Relaxed surfaces of Na4MgWO6 (P-1)

Miller indices refer to the conventional cell with roughly a = 5.4 Å, b = 5.6 Å, c = 9.4 Å, alpha = 73.4°, beta = 89.8°, gamma = 80.8°. A slab's termination, or an adsorbate's site, needn't be the most stable one. Unless it was free, the lattice is the bulk crystal's, which may come from another functional.

A (001) slab (8 Mg, 32 Na, 48 O and 8 W atoms), relaxed in r2SCAN+rVV10:
96
Lattice="7.1053 0 0 -0.3759 8.3347 0 0 0 32.9106" pbc="T T F"
Na -0.343 7.966 7.69
O 1.27 3.68 8.145
Na 2.665 6.928 8.136
O 4.687 7.779 8.141
Na 6.264 2.932 8.175
O 0.563 6.257 8.731
O 4.316 2.033 8.765
Na 2.087 1.811 9.039
Na 5.335 5.84 9.145
O 6.83 1.09 9.421
W 4.934 0.552 9.646
W 1.225 4.726 9.625
O 3.047 5.296 9.551
O 2.759 8.291 10.047
O 6.505 4.136 10.091
Na 4.111 3.553 10.5
Na 0.381 7.725 10.561
O 1.773 3.193 10.818
O 5.129 7.353 10.839
Mg 6.976 2.387 11.191
Mg 3.2 6.548 11.237
O 5.027 1.601 11.373
O 1.248 5.794 11.419
Na 2.745 1.201 11.935
Na 6.118 5.366 11.953
O 0.466 0.813 12.445
O 3.826 4.979 12.465
Mg 1.858 4.225 12.644
Mg 5.611 0.039 12.654
O -0.045 3.405 13.044
O 3.319 7.581 13.052
Na 4.729 3.03 13.335
Na 0.983 7.192 13.349
O 2.322 2.47 13.749
O 5.685 6.637 13.766
W 0.534 1.858 14.18
W 3.898 6.021 14.193
O 5.788 1.295 14.364
O 2.049 5.463 14.382
Na 3.483 0.738 14.9
Na 6.851 4.908 14.902
O 1.216 0.363 15.066
O 4.585 4.528 15.076
O 0.42 2.885 15.747
Na 2.578 3.631 15.711
Na 5.942 7.805 15.719
O 3.784 7.054 15.758
Na 5.464 2.432 16.448
Na 1.726 6.595 16.462
Na 1.247 1.221 17.192
O 3.405 1.973 17.153
Na 4.611 5.395 17.2
O 6.77 6.142 17.164
O 6.349 0.328 17.844
O 2.605 4.498 17.835
Na 0.338 4.118 18.009
Na 3.706 8.288 18.011
O 5.14 3.563 18.529
O 1.401 7.732 18.547
W 3.291 3.006 18.718
W 6.656 7.168 18.731
O 1.504 2.389 19.144
O 4.867 6.556 19.161
Na 6.206 1.835 19.561
Na 2.461 5.996 19.576
O 3.87 1.445 19.858
O 0.129 5.621 19.866
Mg 1.954 0.653 20.257
Mg 5.331 4.802 20.266
O 3.363 4.048 20.445
O 6.723 8.213 20.465
Na 1.071 3.66 20.957
Na 4.444 7.826 20.975
O 5.942 3.233 21.491
O 2.162 7.425 21.538
Mg 3.989 2.478 21.673
Mg 0.213 6.639 21.719
O 2.061 1.673 22.072
O 5.416 5.834 22.092
Na 6.808 1.302 22.35
Na 3.078 5.473 22.411
O 0.685 4.89 22.819
O 4.431 0.735 22.864
W 2.631 0.14 23.265
W 5.964 4.3 23.285
O 4.142 3.731 23.359
O 0.359 7.936 23.49
Na 1.854 3.186 23.766
Na 5.103 7.216 23.872
O 2.873 6.994 24.145
O 6.626 2.769 24.18
Na 0.925 6.095 24.735
O 2.502 1.247 24.769
Na 4.524 2.098 24.774
O 5.919 5.347 24.765
Na 0.427 1.061 25.221

A (001) slab (4 Mg, 16 Na, 24 O and 4 W atoms), relaxed in r2SCAN+rVV10 with the first 24 atoms held:
48
Lattice="5.3561 0 0 0.8926 5.5283 0 0 0 32.2081" pbc="T T F"
Na 2.694 1.363 11.933
O 5.329 5.375 12.455
Mg 1.799 4.334 12.659
O 3.622 3.355 13.05
Na 5.383 1.776 13.341
O 1.976 0.255 13.757
W 4.47 4.775 14.186
O 0.712 3.689 14.375
Na 2.591 2.245 14.9
O 4.308 0.72 15.07
Na 1.801 5.252 15.716
O 3.74 4.042 15.753
Na 5.389 2.726 16.455
Na 3.62 0.2 17.195
O 1.682 1.409 17.158
O 1.113 4.732 17.84
Na 2.831 3.207 18.011
O 4.71 1.762 18.536
W 0.952 0.676 18.724
O 3.446 5.196 19.154
Na 5.394 3.676 19.569
O 1.799 2.096 19.86
Mg 3.622 1.117 20.252
O 0.092 0.077 20.455
Na 0.334 0.244 7.523
Na 4.5 3.139 8.116
O 2.602 4.25 8.149
O 1.049 2.02 8.734
Na 2.778 0.465 9.124
O 5.59 4.614 9.418
W 1.816 3.476 9.642
O 3.418 2.456 10.056
Na 5.361 0.95 10.559
O 2.652 4.882 10.813
Mg 4.478 3.918 11.238
O 0.947 2.889 11.355
Na 2.743 4.086 21.021
O 4.466 2.572 21.46
Mg 0.937 1.552 21.723
O 2.757 0.541 22.062
Na 5.419 4.471 22.453
O 1.999 2.97 22.834
W 3.607 1.915 23.329
O 5.211 0.883 23.373
Na 2.689 4.937 23.928
O 4.352 3.376 24.127
O 2.809 1.196 24.77
Na 0.867 2.327 24.839

A (2-10) slab (10 Mg, 40 Na, 60 O and 10 W atoms), relaxed in r2SCAN+rVV10:
120
Lattice="9.4471 0 0 -3.2149 12.7637 0 0 0 24.2776" pbc="T T F"
Na 4.635 4.892 7.291
O 5.813 6.878 7.387
Na -1.57 8.146 7.419
O 3.242 9.333 7.423
O 0.447 0.377 7.459
Na 7.824 1.805 7.47
O 2.999 2.963 7.503
O 6.097 3.255 7.527
Na 7.813 4.775 7.499
O 0.149 9.569 7.532
Na -1.425 11.201 7.47
Na 1.497 11.296 7.504
Na 4.604 11.369 7.501
O 0.369 3.028 7.644
Na 1.66 4.932 7.621
O 5.88 9.5 7.668
O 3.103 0.427 7.815
Mg 4.782 1.837 7.801
O 3.186 6.794 7.847
Mg 1.48 8.182 7.788
W 1.635 1.711 7.939
W 4.616 8.161 7.93
O 6.158 0.233 7.981
O 0.127 6.554 7.974
O 4.775 1.536 9.837
O 1.644 1.699 9.759
Na 6.244 3.483 9.782
O 8.123 5.173 9.821
Na 6.291 6.51 9.847
O 1.483 7.899 9.841
O 4.615 8.152 9.754
Na 0.053 9.779 9.824
Na 6.446 9.761 9.849
O 4.354 11.596 9.832
Mg 3.263 0.109 9.949
Na 9.42 0.104 9.884
W 6.321 0.223 9.891
O 7.612 1.573 9.928
Na 3.18 3.432 9.943
W -0.058 6.549 9.867
O -1.334 7.896 9.906
Na -0.056 3.342 10.004
O 1.457 5.178 10.021
Mg 3.009 6.516 9.963
Na 2.957 9.799 10.025
O 1.626 11.612 10.046
O 4.537 5.147 10.227
O -1.46 11.457 10.191
O 6.202 0.243 11.846
O 0.08 6.553 11.822
O 3.102 0.046 12.027
O 3.165 6.444 12.042
Na 4.634 1.893 12.113
Na 7.868 1.894 12.139
O 5.951 3.764 12.095
Mg 1.541 5.064 12.123
W 4.677 5.125 12.15
Na 7.824 5.077 12.145
Na 1.536 8.276 12.139
Na 4.651 8.362 12.111
O 6.56 10.06 12.077
W -1.604 11.426 12.128
Na 4.696 11.474 12.132
O 0.337 0.023 12.182
Na 1.654 1.894 12.165
O 5.96 6.491 12.201
Na -1.578 8.189 12.167
O -0.092 10.107 12.236
Mg 1.532 11.487 12.155
O 3.186 3.742 12.25
O 0.085 3.545 12.431
O 2.993 9.998 12.456
O 4.533 5.094 14.087
O -1.464 11.404 14.05
O 1.447 4.939 14.232
Na 3.108 0.356 14.335
Na 6.344 0.446 14.273
O 8.123 2.214 14.35
Mg 3.025 3.679 14.328
Na 0.116 6.752 14.253
Mg 0.064 10.036 14.315
O 1.616 11.373 14.256
O 1.513 2.251 14.441
W -0.033 3.565 14.387
Na 6.315 3.684 14.394
O 8.166 4.955 14.446
Na 6.074 6.79 14.429
O 1.59 8.652 14.437
O 4.406 8.655 14.372
W 3.131 10.003 14.411
Na 6.229 10.041 14.431
Na 0.044 0.304 14.496
O 4.644 2.088 14.519
Na 3.02 6.772 14.454
O -1.542 8.4 14.524
O 4.397 11.378 14.456
W 4.653 2.076 16.339
O 0.13 3.555 16.297
W -1.543 8.391 16.348
O 2.945 9.997 16.304
O -0.113 9.757 16.431
Mg 1.505 1.95 16.477
O 3.185 3.36 16.462
Mg 1.593 8.369 16.49
O 5.919 0.76 16.634
O 6.64 7.051 16.61
O 2.924 6.982 16.746
Na 1.412 11.619 16.657
O 0.191 0.533 16.751
O 3.289 0.824 16.774
Na 7.911 1.982 16.808
O 5.841 3.411 16.819
Na 7.916 5.182 16.776
Na 1.576 5.255 16.773
Na 4.498 5.35 16.808
Na 4.707 11.776 16.778
O -0.169 7.218 16.855
Na 4.643 8.405 16.859
O 6.707 9.674 16.89
Na -1.562 11.659 16.987

A (11-3) slab (10 Mg, 40 Na, 60 O and 10 W atoms), relaxed in r2SCAN+rVV10:
120
Lattice="7.1053 0 0 -0.8886 16.8698 0 0 0 24.4548" pbc="T T F"
Na 2.421 6.346 7.241
Na 3.699 3.415 7.442
Na 6.75 4.961 7.444
Na 0.91 2.186 7.52
O 1.73 4.265 7.527
O 4.725 6.247 7.472
O 2.841 0.843 7.555
O 0.002 7.387 7.559
O 3.602 8.648 7.62
Na 1.196 9.293 7.558
Na -0.296 11.966 7.604
O 4.555 12.589 7.637
Na 5.499 14.606 7.591
Na 5.145 0.527 7.688
O 5.893 9.744 7.679
O 3.057 15.355 7.743
Mg 4.043 10.696 7.847
O 0.767 14.249 7.798
O -0.48 16.613 7.82
W 5.368 7.906 7.943
Mg 2.732 13.313 7.904
O 2.029 11.383 8.028
O 5.773 2.692 8.061
W 1.304 16.081 8.054
Na 1.767 4.114 9.758
Na 4.507 5.547 9.781
O 5.383 7.784 9.755
W 5.911 2.795 9.9
O 6.568 4.522 9.942
Na 0.375 6.839 9.879
O 1.232 9.558 9.921
O 3.773 10.705 9.921
Na 4.873 12.746 9.932
O 2.471 13.243 9.945
O 1.289 16.126 9.877
O 0.574 1.981 9.973
Na 3.175 8.431 9.962
W 1.922 11.274 10.009
O 0.125 12.028 9.973
Na 3.59 15.425 10.021
Mg 0.03 0.006 10.074
O 5.286 0.827 10.083
Na 2.99 1.435 10.07
O 4.085 3.338 10.112
Na 6.105 10.012 10.093
Mg 0.556 13.996 10.094
O 5.816 14.877 10.221
O 2.446 6.28 10.32
O 2.032 11.304 11.891
O 5.858 2.729 11.975
O 0.44 14.25 12.148
O -0.851 16.733 12.137
Mg 5.212 0.771 12.223
Na 1.008 2.118 12.227
Mg 3.91 3.465 12.232
Na 6.73 4.84 12.19
O 4.335 5.546 12.213
W 2.555 6.277 12.154
Na 5.494 7.624 12.183
Na 1.223 9.116 12.166
Na 4.117 10.553 12.227
O 5.013 13.088 12.191
O 3.898 15.56 12.242
O 1.978 4.374 12.318
O 0.688 6.856 12.307
O 3.22 8.018 12.264
Na -0.095 11.99 12.289
Na 2.739 13.482 12.272
W 5.678 14.829 12.301
Na 1.503 16.266 12.265
O 3.263 1.508 12.48
O 6.201 9.802 12.564
O 5.787 14.826 14.135
O 2.417 6.23 14.234
O 5.037 0.898 14.342
Na 6.131 2.802 14.385
O 3.836 3.409 14.372
Mg 1.986 4.231 14.381
Na 4.643 5.681 14.433
Mg 0.572 7.11 14.361
W 6.311 9.833 14.446
Na 2.128 11.095 14.362
O 1.443 2.255 14.482
O 5.762 7.863 14.51
Na 3.36 8.361 14.523
O 1.003 9.078 14.481
O 4.46 10.401 14.534
O -0.104 11.548 14.534
Na 5.058 12.675 14.493
O 1.665 16.584 14.513
W 3.21 1.441 14.555
O -0.162 4.98 14.578
Na 0.753 14.267 14.576
Na 0.249 0.122 14.696
O 2.85 13.322 14.7
Na 3.726 15.559 14.674
O 3.349 1.544 16.394
W -0.176 5.025 16.4
O 6.204 9.723 16.427
W 2.865 13.2 16.512
O 1.608 4.493 16.635
Mg 5.501 7.793 16.551
Mg 4.19 10.411 16.608
O 5.177 5.751 16.711
O 0.361 6.857 16.657
Na 3.977 3.709 16.766
O 3.678 8.517 16.818
O 2.34 11.362 16.776
O 4.631 12.458 16.835
Na 1.106 2.05 16.935
O 6.281 3.394 16.9
Na 2.734 6.5 16.864
Na 1.424 9.14 16.851
Na -0.068 11.814 16.896
O 1.126 13.719 16.896
O -0.602 16.841 16.928
Na 5.423 0.821 17.012
O 3.508 14.859 16.983
Na 1.484 16.145 17.01
Na 5.812 14.76 17.214

A (10-1) slab (6 Mg, 24 Na, 36 O and 6 W atoms), relaxed in r2SCAN+rVV10:
72
Lattice="5.5999 0 0 -2.0501 10.2803 0 0 0 27.3721" pbc="T T F"
Na 2.824 0 7.386
Na 0.977 2.773 7.452
Na 2.564 7.489 7.477
O 4.591 1.566 7.634
O 3.104 3.844 7.628
O 0.444 6.42 7.69
O -1.062 8.726 7.702
Mg 4.566 5.116 7.87
Na 0.035 0.032 8.943
O 2.15 1.538 8.914
O 1.376 8.706 8.928
W 3.735 2.532 8.975
W -0.206 7.719 8.985
O -0.25 3.842 9.099
Na 1.766 5.122 9.069
O 3.808 6.422 9.093
O 4.555 1.472 10.317
O 3.006 3.747 10.376
O -0.998 8.713 10.435
O 0.532 6.547 10.491
Na 0.734 10.268 10.528
Na 0.944 2.606 10.655
Mg 4.576 5.114 10.653
Na 2.584 7.634 10.651
Na 3.47 10.163 12.029
Na 3.689 2.525 12.14
Na 1.801 5.173 12.08
Mg -0.187 7.639 12.138
O 3.849 6.263 12.233
O -0.194 4.098 12.281
O 1.414 8.998 12.319
O 1.886 1.018 12.369
W 0.672 10.21 13.645
O 4.292 0.933 13.671
Na 0.854 2.513 13.686
O 3.015 4.093 13.701
W -1.015 5.096 13.727
O 0.518 6.388 13.707
Na 2.629 7.653 13.686
O -0.861 8.919 13.665
O -0.178 4.008 15.003
O 1.901 0.928 15.091
O 3.844 6.308 15.053
O 1.408 9.043 15.139
Na 3.618 2.5 15.232
Mg -0.156 7.667 15.234
Na 1.787 5.143 15.343
Na 3.456 10.133 15.292
Na 0.764 2.42 16.717
Na 2.673 7.672 16.721
Mg 0.681 10.192 16.719
Na 4.523 5.038 16.844
O 0.655 6.593 16.937
O -0.875 8.759 16.881
O 4.302 1.278 16.996
O 2.753 3.554 17.055
O 1.958 1.183 18.273
O 1.449 8.884 18.279
Na 3.491 10.184 18.303
W 3.573 2.493 18.397
Na 1.673 4.994 18.429
O 3.882 6.6 18.444
W -0.137 7.587 18.387
O -0.443 3.487 18.458
Mg 0.691 10.19 19.502
O 4.203 1.182 19.744
O 2.716 3.459 19.739
O 0.72 6.58 19.67
O -0.787 8.886 19.682
Na 0.73 2.252 19.921
Na 2.693 7.818 19.895
Na 4.484 5.025 19.986
